Relaxed crystal structures

La6NiI10 (P-1), relaxed in r2SCAN+rVV10:
{"group": "P-1", "cell": {"a": 7.977, "b": 9.982, "c": 9.954, "alpha": 108.69, "beta": 97.39, "gamma": 106.11}, "sites": [["La", "2i", 0.024, 0.7043, 0.9075], ["La", "2i", 0.1165, 0.0372, 0.7538], ["La", "2i", 0.3601, 0.1341, 0.1742], ["Ni", "1a", 0, 0, 0], ["I", "2i", 0.0868, 0.3692, 0.8129], ["I", "2i", 0.2037, 0.7254, 0.6353], ["I", "2i", 0.2756, 0.086, 0.468], ["I", "2i", 0.3783, 0.4735, 0.2774], ["I", "2i", 0.4483, 0.8119, 0.092]]}

La6NiBr10 (P-1), relaxed in r2SCAN+rVV10:
{"group": "P-1", "cell": {"a": 7.714, "b": 9.668, "c": 9.405, "alpha": 114.18, "beta": 98.08, "gamma": 107.26}, "sites": [["La", "2i", 0.0095, 0.6787, 0.8739], ["La", "2i", 0.1283, 0.0424, 0.753], ["La", "2i", 0.3785, 0.1564, 0.211], ["Ni", "1a", 0, 0, 0], ["Br", "2i", 0.104, 0.3727, 0.8456], ["Br", "2i", 0.1792, 0.7167, 0.6111], ["Br", "2i", 0.2673, 0.0589, 0.4601], ["Br", "2i", 0.4061, 0.4935, 0.2925], ["Br", "2i", 0.4431, 0.8259, 0.0675]]}

Y6NiCl10 (P-1), relaxed in r2SCAN+rVV10:
{"group": "P-1", "cell": {"a": 6.953, "b": 8.66, "c": 8.654, "alpha": 109.92, "beta": 97.05, "gamma": 107.08}, "sites": [["Y", "2i", 0.0205, 0.6875, 0.894], ["Y", "2i", 0.1329, 0.0479, 0.7491], ["Y", "2i", 0.3745, 0.1483, 0.1934], ["Ni", "1a", 0, 0, 0], ["Cl", "2i", 0.0922, 0.3711, 0.8293], ["Cl", "2i", 0.1999, 0.7321, 0.6378], ["Cl", "2i", 0.2583, 0.0798, 0.4608], ["Cl", "2i", 0.3747, 0.4737, 0.2822], ["Cl", "2i", 0.4457, 0.8227, 0.0802]]}

La6PdI10 (P-1), no spin, relaxed in r2SCAN+rVV10:
{"group": "P-1", "cell": {"a": 7.978, "b": 10.039, "c": 10.002, "alpha": 108.87, "beta": 97.37, "gamma": 106.14}, "sites": [["La", "2i", 0.0233, 0.6972, 0.9046], ["La", "2i", 0.1191, 0.0366, 0.7481], ["La", "2i", 0.3697, 0.139, 0.1789], ["Pd", "1a", 0, 0, 0], ["I", "2i", 0.0886, 0.368, 0.8136], ["I", "2i", 0.1977, 0.722, 0.6316], ["I", "2i", 0.2777, 0.0835, 0.4665], ["I", "2i", 0.3815, 0.4754, 0.2768], ["I", "2i", 0.4475, 0.8136, 0.0916]]}

La6PdI10 (P-1), relaxed in r2SCAN+rVV10:
{"group": "P-1", "cell": {"a": 7.978, "b": 10.039, "c": 10.002, "alpha": 108.87, "beta": 97.37, "gamma": 106.14}, "sites": [["La", "2i", 0.0233, 0.6972, 0.9046], ["La", "2i", 0.1191, 0.0366, 0.7481], ["La", "2i", 0.3697, 0.139, 0.1789], ["Pd", "1a", 0, 0, 0], ["I", "2i", 0.0886, 0.368, 0.8136], ["I", "2i", 0.1977, 0.722, 0.6316], ["I", "2i", 0.2777, 0.0835, 0.4665], ["I", "2i", 0.3815, 0.4754, 0.2768], ["I", "2i", 0.4475, 0.8136, 0.0916]]}

PdSc6I10 (P-1), relaxed in r2SCAN+rVV10:
{"group": "P-1", "cell": {"a": 7.23, "b": 9.185, "c": 9.209, "alpha": 107.25, "beta": 96.96, "gamma": 104.64}, "sites": [["Sc", "2i", 0.0283, 0.7129, 0.9144], ["Sc", "2i", 0.1125, 0.0384, 0.7565], ["Sc", "2i", 0.3522, 0.1255, 0.1653], ["Pd", "1a", 0, 0, 0], ["I", "2i", 0.0877, 0.371, 0.8185], ["I", "2i", 0.2117, 0.7364, 0.648], ["I", "2i", 0.2647, 0.0898, 0.4634], ["I", "2i", 0.357, 0.4531, 0.2741], ["I", "2i", 0.4537, 0.8156, 0.0938]]}

La6PdI10 (P-3m1), relaxed in r2SCAN+rVV10:
{"group": "P-3m1", "cell": {"a": 4.272, "c": 41.997}, "sites": [["Pd", "1a", 0, 0, 0], ["La", "2d", "1/3", "2/3", 0.0403], ["La", "2d", "2/3", "1/3", 0.2255], ["La", "2d", "1/3", "2/3", 0.4084], ["I", "2d", "2/3", "1/3", 0.0933], ["I", "2d", "1/3", "2/3", 0.1749], ["I", "2d", "1/3", "2/3", 0.2761], ["I", "2d", "2/3", "1/3", 0.3578], ["I", "2d", "2/3", "1/3", 0.4591]]}

La6PdI10 (I4/mmm), relaxed in r2SCAN+rVV10:
{"group": "I4/mmm", "cell": {"a": 3.92, "c": 76.76}, "sites": [["Pd", "2a", 0, 0, 0], ["La", "4e", 0, 0, 0.4781], ["La", "4e", 0, 0, 0.1128], ["La", "4e", 0, 0, 0.2957], ["I", "4e", 0, 0, 0.0467], ["I", "4e", 0, 0, 0.412], ["I", "4e", 0, 0, 0.3625], ["I", "4e", 0, 0, 0.1795], ["I", "4e", 0, 0, 0.229]]}
